Relaxed surfaces of Ta7Mo5 (P4/mmm)

Miller indices refer to the conventional cell with roughly a = 3.2 Å, c = 19.4 Å. A slab's termination, or an adsorbate's site, needn't be the most stable one. Unless it was free, the lattice is the bulk crystal's, which may come from another functional.

A (110) slab (25 Mo and 35 Ta atoms), relaxed in r2SCAN:
60
Lattice="4.5622 0 0 0 19.431 0 0 0 24.0244" pbc="T T F"
Mo 2.281 1.635 7.475
Ta 0 3.14 7.52
Ta 2.281 4.979 7.51
Mo 0 6.482 7.474
Mo 0 9.715 7.479
Mo 0 12.949 7.474
Ta 2.281 14.452 7.51
Ta 0 16.291 7.52
Mo 2.281 17.796 7.475
Ta 0 0 7.56
Ta 2.281 8.125 7.558
Ta 2.281 11.306 7.558
Ta 2.281 0 9.732
Mo 0 1.623 9.718
Ta 2.281 3.178 9.725
Ta 0 4.935 9.728
Mo 2.281 6.488 9.718
Ta 0 8.116 9.737
Mo 2.281 9.715 9.729
Ta 0 11.315 9.737
Mo 2.281 12.943 9.718
Ta 0 14.496 9.728
Ta 2.281 16.252 9.725
Mo 0 17.808 9.718
Ta 0 0 12.012
Mo 2.281 1.626 12.012
Ta 0 3.169 12.012
Ta 2.281 4.939 12.012
Mo 0 6.481 12.012
Ta 2.281 8.112 12.012
Mo 0 9.715 12.012
Ta 2.281 11.319 12.012
Mo 0 12.95 12.012
Ta 2.281 14.492 12.012
Ta 0 16.262 12.012
Mo 2.281 17.805 12.012
Ta 2.281 0 14.293
Mo 0 1.623 14.307
Ta 2.281 3.178 14.299
Ta 0 4.935 14.297
Mo 2.281 6.488 14.307
Ta 0 8.116 14.288
Mo 2.281 9.715 14.295
Ta 0 11.315 14.288
Mo 2.281 12.943 14.307
Ta 0 14.496 14.297
Ta 2.281 16.252 14.299
Mo 0 17.808 14.307
Ta 0 0 16.464
Mo 2.281 1.635 16.549
Ta 0 3.14 16.505
Ta 2.281 4.979 16.514
Ta 2.281 8.125 16.466
Mo 0 9.715 16.546
Ta 2.281 11.306 16.466
Ta 2.281 14.452 16.514
Ta 0 16.291 16.505
Mo 2.281 17.796 16.549
Mo 0 6.482 16.551
Mo 0 12.949 16.551

A (106) slab (25 Mo and 35 Ta atoms), relaxed in r2SCAN:
60
Lattice="3.226 0 0 0 27.4264 0 0 0 24.1609" pbc="T T F"
Mo 0 2.314 7.542
Ta 1.613 9.087 7.511
Mo 1.613 13.762 7.534
Ta 0 20.522 7.52
Mo 0 25.21 7.548
Ta 1.613 0.051 7.615
Ta 1.613 4.575 7.617
Mo 0 6.931 7.55
Ta 0 11.561 7.596
Ta 0 16.01 7.613
Mo 1.613 18.364 7.551
Ta 1.613 22.999 7.604
Ta 1.613 6.869 9.746
Ta 0 18.299 9.748
Mo 0 0.05 9.798
Ta 1.613 2.317 9.798
Mo 0 4.6 9.78
Ta 0 9.239 9.824
Mo 1.613 11.496 9.775
Ta 0 13.758 9.807
Mo 1.613 16.04 9.784
Ta 1.613 20.668 9.828
Mo 0 22.938 9.775
Ta 1.613 25.209 9.813
Ta 1.613 4.574 12.034
Ta 0 16.01 12.039
Ta 1.613 0.052 12.085
Mo 0 2.329 12.089
Ta 0 6.97 12.121
Mo 1.613 9.212 12.068
Ta 0 11.49 12.08
Mo 1.613 13.767 12.093
Ta 1.613 18.406 12.127
Mo 0 20.65 12.072
Ta 1.613 22.928 12.076
Mo 0 25.203 12.08
Ta 1.613 2.311 14.333
Ta 0 13.74 14.337
Ta 1.613 25.197 14.348
Mo 0 0.041 14.386
Ta 0 4.68 14.412
Mo 1.613 6.939 14.376
Ta 0 9.221 14.354
Mo 1.613 11.483 14.386
Ta 1.613 16.111 14.415
Mo 0 18.379 14.381
Ta 1.613 20.662 14.363
Mo 0 22.929 14.363
Ta 0 6.97 16.548
Ta 1.613 18.405 16.544
Ta 1.613 22.928 16.546
Ta 0 2.457 16.641
Mo 1.613 4.616 16.61
Mo 1.613 9.217 16.627
Ta 0 11.418 16.565
Mo 0 16.049 16.611
Mo 0 20.665 16.619
Mo 0 25.196 16.613
Ta 1.613 27.407 16.557
Ta 1.613 13.892 16.65

A (001) slab (5 Mo and 7 Ta atoms), relaxed in r2SCAN with the first 6 atoms held:
12
Lattice="3.226 0 0 0 3.226 0 0 0 32.5605" pbc="T T F"
Mo 1.613 1.613 12.241
Ta 0 0 13.793
Ta 1.613 1.613 15.563
Mo 0 0 17.114
Ta 1.613 1.613 18.737
Mo 0 0 20.337
Ta 0 0 7.582
Mo 1.613 1.613 8.961
Ta 0 0 10.639
Ta 1.613 1.613 21.916
Mo 0 0 23.601
Ta 1.613 1.613 24.977

A (111) slab (25 Mo and 35 Ta atoms), relaxed in r2SCAN with the first 22 atoms held:
60
Lattice="4.5622 0 0 2.2811 19.5644 0 0 0 26.0213" pbc="T T F"
Ta 4.562 15.617 11.035
Mo 2.281 17.158 11.216
Ta 4.562 18.767 11.405
Mo 4.562 0.811 11.594
Ta 2.281 2.352 11.775
Ta 4.562 4.11 11.981
Mo 2.281 5.65 12.162
Ta 4.562 7.262 12.351
Mo 2.281 8.851 12.538
Ta 4.562 10.44 12.724
Mo 2.281 12.053 12.913
Ta 4.562 13.592 13.094
Ta 2.281 15.351 13.301
Mo 4.562 16.892 13.482
Ta 2.281 18.501 13.67
Mo 2.281 0.545 13.859
Ta 4.562 2.086 14.04
Ta 2.281 3.844 14.247
Mo 4.562 5.384 14.427
Ta 2.281 6.996 14.617
Mo 4.562 8.585 14.803
Ta 2.281 10.174 14.99
Ta 4.563 4.795 7.698
Mo 2.28 6.316 7.72
Ta 4.562 7.855 7.942
Mo 2.281 9.467 8.049
Ta 4.562 11.002 8.297
Mo 2.281 12.627 8.408
Ta 4.562 14.118 8.62
Ta 2.281 15.916 8.844
Mo 4.563 17.4 8.974
Ta 2.281 19.013 9.237
Mo 2.281 1.054 9.328
Ta 4.562 2.553 9.564
Ta 2.28 4.342 9.63
Mo 4.562 5.933 9.911
Ta 2.28 7.543 10.098
Mo 4.562 9.138 10.274
Ta 2.281 10.724 10.466
Mo 4.562 12.336 10.638
Ta 2.281 13.874 10.828
Mo 4.563 11.782 15.193
Ta 2.282 13.321 15.358
Ta 4.563 15.059 15.565
Mo 2.281 16.597 15.754
Ta 4.563 18.219 15.922
Mo 4.562 0.263 16.108
Ta 2.281 1.852 16.382
Ta 4.563 3.639 16.461
Mo 2.282 5.141 16.692
Ta 4.563 6.757 16.79
Mo 2.28 8.33 17.045
Ta 4.562 9.898 17.154
Mo 2.282 11.509 17.425
Ta 4.563 13.014 17.563
Ta 2.281 14.801 17.773
Mo 4.563 16.263 17.976
Ta 2.282 17.915 18.076
Ta 4.561 1.396 18.326
Mo 4.563 19.442 18.297

A (112) slab (25 Mo and 35 Ta atoms), relaxed in r2SCAN:
60
Lattice="4.5622 0 0 0 19.9594 0 0 0 25.9651" pbc="T T F"
Ta 0 4.452 7.704
Mo 2.281 5.949 7.909
Ta 0 15.968 8.076
Ta 0 7.441 8.302
Mo 2.281 17.463 8.273
Mo 2.281 9.017 8.586
Ta 0 18.949 8.653
Mo 2.281 0.596 8.918
Ta 0 10.51 8.986
Ta 0 2.028 9.303
Mo 2.281 12.085 9.251
Ta 2.281 3.766 9.579
Ta 0 13.546 9.658
Ta 2.281 15.299 9.942
Mo 0 5.301 10.048
Ta 2.281 6.878 10.417
Mo 0 16.84 10.413
Mo 0 8.443 10.767
Ta 2.281 18.42 10.779
Mo 0 0.043 11.129
Ta 2.281 9.999 11.136
Ta 2.281 1.557 11.478
Mo 0 11.577 11.482
Ta 2.281 13.09 11.832
Ta 0 3.246 11.905
Mo 2.281 4.744 12.246
Ta 0 14.785 12.264
Ta 0 6.345 12.632
Mo 2.281 16.281 12.6
Mo 2.281 7.894 12.983
Ta 0 17.874 12.983
Ta 0 9.443 13.334
Mo 2.281 19.467 13.365
Ta 0 1.003 13.701
Mo 2.281 11.044 13.719
Ta 2.281 2.698 14.133
Ta 0 12.542 14.06
Mo 0 4.211 14.483
Ta 2.281 14.231 14.487
Ta 2.281 5.789 14.829
Mo 0 15.745 14.836
Mo 0 7.345 15.198
Ta 2.281 17.327 15.186
Ta 2.281 8.91 15.548
Mo 0 18.907 15.552
Mo 0 10.487 15.917
Ta 2.281 0.489 16.023
Ta 0 2.242 16.307
Ta 2.281 12.023 16.386
Mo 2.281 3.703 16.714
Ta 0 13.761 16.662
Ta 0 5.278 16.979
Mo 2.281 15.192 17.047
Ta 0 16.799 17.312
Mo 2.281 6.771 17.379
Ta 0 8.347 17.664
Mo 2.281 18.285 17.692
Ta 0 19.779 17.889
Mo 2.281 9.84 18.056
Ta 0 11.336 18.262
